Relaxed structures: Fd-3m ZrMo2(110) on Fm-3m CdF2(110)

1 cell of ZrMo2(110) on 2 of CdF2(110), with [1-10] along [001]; the film is strained by +0.2% and +0.2% in the plane and −0.3% along its normal. The learned potential PET-MAD placed the film on the substrate, for up to three pairs of terminations. DFT then relaxed up to 6 Å on each side of the interface, with the rest of the substrate held and the rest of the film rigid, and the same atoms of each slab alone.

The interface (20 Cd, 40 F, 20 Mo and 10 Zr atoms), relaxed in r2SCAN+rVV10:
90
Lattice="0 5.3784 0 -7.6063 0 0 0 0 44.8" pbc="T T F"
F -7.603 1.417 6.995
F -3.8 1.417 6.995
F -3.805 3.964 6.988
F -0.002 3.964 6.988
Cd -5.704 2.69 7.185
Cd -1.9 2.69 7.185
Cd -3.804 5.378 8.836
Cd -0.001 5.378 8.836
F -5.705 1.318 8.967
F -1.901 1.318 8.967
F -5.707 4.059 8.971
F -1.903 4.059 8.971
F -3.804 1.342 10.816
F -0.001 1.342 10.816
F -3.805 4.034 10.816
F -0.002 4.034 10.816
Cd -5.706 2.689 10.852
Cd -1.903 2.689 10.852
Cd -3.803 0 12.717
Cd 0 0 12.717
F -5.705 1.345 12.717
F -1.902 1.345 12.717
F -5.705 4.034 12.717
F -1.902 4.034 12.717
F -3.803 1.345 14.619
F 0 1.345 14.619
Cd -5.705 2.689 14.619
Cd -1.902 2.689 14.619
F -3.803 4.034 14.619
F 0 4.034 14.619
Cd -3.803 0 16.52
Cd 0 0 16.52
F -5.705 1.345 16.52
F -1.902 1.345 16.52
F -5.705 4.034 16.52
F -1.902 4.034 16.52
F -3.803 1.345 18.422
F 0 1.345 18.422
Cd -5.705 2.689 18.422
Cd -1.902 2.689 18.422
F -3.803 4.034 18.422
F 0 4.034 18.422
Cd -7.591 0.002 20.284
Cd -3.828 0.002 20.305
F -1.907 1.345 20.349
F -5.714 1.357 20.326
F -5.714 4.024 20.326
F -1.906 4.037 20.348
F -3.866 1.301 22.23
F -7.578 1.385 22.205
Cd -2.011 2.693 22.202
F -7.577 4.006 22.208
F -3.865 4.087 22.23
Cd -5.681 2.694 22.27
Cd -0.676 0.008 23.783
Cd -3.576 0.008 24.248
F -3.604 2.695 24.28
F -1.171 2.699 24.418
F -5.795 1.361 24.561
F -5.793 4.038 24.561
Mo -1.583 1.342 26.133
Zr -4.62 2.7 26.062
Mo -1.583 4.06 26.133
Zr -6.384 0.011 26.182
Mo -3.525 0.011 27.336
Mo -7.431 2.7 27.472
Zr -0.768 0.011 28.74
Mo -5.49 1.361 28.713
Zr -2.675 2.7 28.709
Mo -5.49 4.041 28.713
Mo -3.613 0.012 30.064
Mo -7.417 2.701 30.104
Zr -6.473 0.012 31.408
Mo -1.72 1.357 31.407
Zr -4.572 2.701 31.407
Mo -1.72 4.045 31.406
Mo -3.62 0.012 32.744
Mo -7.425 2.702 32.746
Zr -0.77 0.014 34.084
Mo -5.519 1.355 34.056
Zr -2.663 2.703 34.084
Mo -5.521 4.044 34.058
Mo -3.635 0.012 35.393
Mo -7.404 2.701 35.392
Zr -6.457 0.013 36.66
Zr -4.58 2.703 36.662
Mo -1.715 4.039 36.749
Mo -1.718 1.351 36.75
Mo -3.591 0.008 37.829
Mo -7.449 2.693 37.827

The strained slab of Fd-3m ZrMo2(110) alone (20 Mo and 10 Zr atoms), relaxed in r2SCAN+rVV10:
30
Lattice="0 5.3784 0 -7.6063 0 0 0 0 25.6" pbc="T T F"
Zr -6.552 0.015 6.989
Mo -1.839 1.278 6.969
Zr -4.568 2.706 6.989
Mo -1.667 3.977 6.962
Mo -3.627 0.017 8.161
Mo -7.499 2.708 8.157
Zr -0.823 0.015 9.508
Mo -5.577 1.38 9.498
Zr -2.691 2.704 9.506
Mo -5.547 4.069 9.497
Mo -3.661 0.022 10.866
Mo -7.461 2.711 10.866
Zr -6.511 0.018 12.174
Mo -1.759 1.363 12.174
Zr -4.611 2.707 12.174
Mo -1.758 4.051 12.172
Mo -3.659 0.018 13.51
Mo -7.464 2.708 13.512
Mo -5.558 1.361 14.822
Mo -5.559 4.05 14.825
Zr -0.808 0.02 14.851
Zr -2.701 2.709 14.85
Mo -3.674 0.018 16.159
Mo -7.442 2.707 16.158
Zr -6.496 0.019 17.427
Zr -4.619 2.709 17.428
Mo -1.756 1.356 17.517
Mo -1.754 4.045 17.515
Mo -3.629 0.014 18.595
Mo -7.487 2.699 18.594

The interface (20 Cd, 40 F, 20 Mo and 10 Zr atoms), relaxed in r2SCAN+rVV10:
90
Lattice="0 5.3784 0 -7.6063 0 0 0 0 44.8" pbc="T T F"
F -7.603 1.417 6.649
F -3.8 1.417 6.649
F -3.805 3.964 6.643
F -0.002 3.964 6.643
Cd -5.704 2.69 6.84
Cd -1.9 2.69 6.84
Cd -3.804 5.378 8.49
Cd -0.001 5.378 8.49
F -5.705 1.318 8.622
F -1.901 1.318 8.622
F -5.707 4.059 8.625
F -1.903 4.059 8.625
F -3.804 1.342 10.471
F -0.001 1.342 10.471
Cd -5.706 2.689 10.506
Cd -1.903 2.689 10.506
F -3.805 4.034 10.47
F -0.002 4.034 10.47
Cd -3.803 0 12.372
Cd 0 0 12.372
F -5.705 1.345 12.372
F -1.902 1.345 12.372
F -5.705 4.034 12.372
F -1.902 4.034 12.372
F -3.803 1.345 14.273
F 0 1.345 14.273
Cd -5.705 2.689 14.273
Cd -1.902 2.689 14.273
F -3.803 4.034 14.273
F 0 4.034 14.273
Cd -3.803 0 16.175
Cd 0 0 16.175
F -5.705 1.345 16.175
F -1.902 1.345 16.175
F -5.705 4.034 16.175
F -1.902 4.034 16.175
F -3.803 1.345 18.076
F 0 1.345 18.076
Cd -5.705 2.689 18.076
Cd -1.902 2.689 18.076
F -3.803 4.034 18.076
F 0 4.034 18.076
F -5.693 4.015 19.9
Cd -0.023 0.015 19.978
F -5.696 1.279 19.979
F -1.905 1.378 19.982
F -1.923 4.059 20.01
Cd -3.788 5.377 19.99
Cd -5.69 2.621 21.729
F -7.478 4.031 21.802
Cd -1.863 2.765 21.88
F -3.999 4.111 21.924
F -0.086 1.312 21.969
F -3.691 1.427 21.965
F -1.897 4.287 23.475
F -6.217 2.799 23.821
Cd -3.834 0.013 23.87
Cd -7.351 5.026 23.853
F -4.005 3.104 25.209
F -1.437 1.952 25.254
Mo -5.742 1.535 25.478
Mo -0.111 0.436 26.527
Mo -0.271 3.279 26.621
Zr -4.96 4.434 26.633
Zr -3.045 1.743 26.679
Mo -5.906 1.824 27.977
Mo -1.995 4.491 27.956
Mo -3.952 0.469 29.267
Zr -1.12 1.866 29.268
Mo -3.954 3.17 29.26
Zr -6.823 4.552 29.265
Mo -5.862 1.86 30.622
Mo -2.05 4.543 30.622
Mo -0.156 0.519 31.948
Zr -3.008 1.863 31.948
Mo -0.155 3.207 31.947
Zr -4.908 4.552 31.949
Mo -5.841 1.863 33.261
Mo -2.071 4.552 33.266
Mo -3.947 0.5 34.611
Zr -1.123 1.864 34.632
Mo -3.951 3.222 34.612
Zr -6.85 4.552 34.586
Mo -5.918 1.865 35.856
Mo -2.099 4.554 36.067
Mo -0.31 0.477 37.215
Zr -3.139 1.867 37.189
Mo -0.307 3.257 37.219
Zr -5.095 4.554 37.183
Mo -6.08 1.871 38.24

The strained slab of Fd-3m ZrMo2(110) alone (20 Mo and 10 Zr atoms), relaxed in r2SCAN+rVV10:
30
Lattice="0 5.3784 0 -7.6063 0 0 0 0 25.6" pbc="T T F"
Mo -5.977 1.818 6.424
Mo -0.203 0.447 7.486
Mo -0.204 3.189 7.486
Zr -3.058 1.818 7.554
Zr -5.009 4.507 7.572
Mo -1.996 4.507 8.72
Mo -5.861 1.818 8.878
Mo -3.951 0.464 10.138
Zr -1.113 1.818 10.11
Mo -3.951 3.171 10.138
Zr -6.849 4.507 10.133
Mo -5.893 1.817 11.497
Mo -2.075 4.507 11.463
Mo -0.176 0.473 12.8
Zr -3.028 1.818 12.8
Mo -0.175 3.162 12.798
Zr -4.928 4.507 12.8
Mo -5.861 1.818 14.112
Mo -2.091 4.506 14.117
Zr -6.87 4.507 15.437
Mo -3.967 0.455 15.462
Zr -1.143 1.818 15.483
Mo -3.971 3.177 15.463
Mo -5.938 1.819 16.707
Mo -2.119 4.509 16.919
Zr -3.159 1.821 18.04
Zr -5.115 4.509 18.034
Mo -0.33 0.432 18.066
Mo -0.327 3.212 18.07
Mo -6.1 1.825 19.091

The interface (20 Cd, 40 F, 20 Mo and 10 Zr atoms), relaxed in r2SCAN+rVV10:
90
Lattice="0 5.3784 0 -7.6063 0 0 0 0 44.8" pbc="T T F"
F -7.603 1.417 7.133
F -3.8 1.417 7.133
F -3.805 3.964 7.127
F -0.002 3.964 7.127
Cd -5.704 2.69 7.324
Cd -1.9 2.69 7.324
Cd -3.804 5.378 8.974
Cd -0.001 5.378 8.974
F -5.705 1.318 9.106
F -1.901 1.318 9.106
F -5.707 4.059 9.109
F -1.903 4.059 9.109
F -3.804 1.342 10.955
F -0.001 1.342 10.955
Cd -5.706 2.689 10.99
Cd -1.903 2.689 10.99
F -3.805 4.034 10.954
F -0.002 4.034 10.954
Cd -3.803 0 12.855
Cd 0 0 12.855
F -5.705 1.345 12.855
F -1.902 1.345 12.855
F -5.705 4.034 12.855
F -1.902 4.034 12.855
F -3.803 1.345 14.757
F 0 1.345 14.757
Cd -5.705 2.689 14.757
Cd -1.902 2.689 14.757
F -3.803 4.034 14.757
F 0 4.034 14.757
Cd -3.803 0 16.659
Cd 0 0 16.659
F -5.705 1.345 16.659
F -1.902 1.345 16.659
F -5.705 4.034 16.659
F -1.902 4.034 16.659
F -3.803 1.345 18.56
F 0 1.345 18.56
Cd -5.705 2.689 18.56
Cd -1.902 2.689 18.56
F -3.803 4.034 18.56
F 0 4.034 18.56
F -1.898 1.345 20.387
F -5.71 4.036 20.401
Cd -3.78 0.002 20.451
F -5.721 1.311 20.507
F -1.871 4.034 20.532
Cd -0.006 5.365 20.511
Cd -5.581 2.672 22.269
Cd -1.841 2.673 22.336
F -3.636 1.365 22.37
F -3.936 4.126 22.367
F -0.306 1.121 22.484
F -7.369 3.89 22.494
F -5.766 1.091 23.781
F -1.878 4.345 23.797
Cd -3.806 0.06 24.315
Cd -7.444 5.104 24.486
F -5.251 3.415 24.726
F -2.481 2.077 24.79
Mo -5.747 1.727 25.936
Mo -2.027 3.795 25.957
Zr -2.886 1.393 27.019
Zr -4.833 4.166 27.032
Mo -0.057 2.795 27.171
Mo -0.06 0.109 27.252
Mo -5.73 1.441 28.46
Mo -1.986 4.144 28.459
Mo -3.86 0.1 29.794
Zr -1.014 1.456 29.809
Mo -3.861 2.791 29.772
Zr -6.708 4.132 29.804
Mo -5.761 1.447 31.125
Mo -1.959 4.138 31.127
Mo -0.058 0.103 32.462
Zr -2.91 1.447 32.462
Mo -0.057 2.791 32.461
Zr -4.81 4.137 32.462
Mo -5.749 1.449 33.784
Mo -1.969 4.136 33.786
Zr -0.988 1.448 35.096
Zr -6.724 4.138 35.095
Mo -3.856 0.102 35.155
Mo -3.859 2.792 35.155
Mo -5.772 1.451 36.523
Mo -1.933 4.138 36.534
Mo -0.063 0.106 37.599
Zr -2.842 1.452 37.633
Mo -0.05 2.792 37.605
Zr -4.879 4.144 37.63

The strained slab of Fd-3m ZrMo2(110) alone (20 Mo and 10 Zr atoms), relaxed in r2SCAN+rVV10:
30
Lattice="0 5.3784 0 -7.6063 0 0 0 0 25.6" pbc="T T F"
Mo -5.767 1.464 7.003
Mo -2.013 4.156 7.003
Mo -0.087 0.122 8.027
Mo -0.088 2.811 8.03
Zr -2.945 1.466 8.157
Zr -4.836 4.156 8.157
Mo -5.777 1.467 9.418
Mo -2.005 4.156 9.418
Zr -1.024 1.467 10.734
Zr -6.757 4.156 10.734
Mo -3.891 0.122 10.785
Mo -3.891 2.811 10.785
Mo -5.792 1.466 12.086
Mo -1.99 4.157 12.088
Mo -0.088 0.122 13.423
Zr -2.941 1.466 13.423
Mo -0.088 2.81 13.422
Zr -4.841 4.156 13.424
Mo -5.78 1.468 14.745
Mo -2 4.155 14.747
Mo -3.887 0.121 16.116
Zr -1.018 1.467 16.057
Mo -3.889 2.811 16.117
Zr -6.755 4.157 16.056
Mo -5.803 1.47 17.485
Mo -1.964 4.157 17.495
Mo -0.093 0.125 18.56
Zr -2.873 1.471 18.595
Mo -0.081 2.811 18.567
Zr -4.91 4.163 18.591
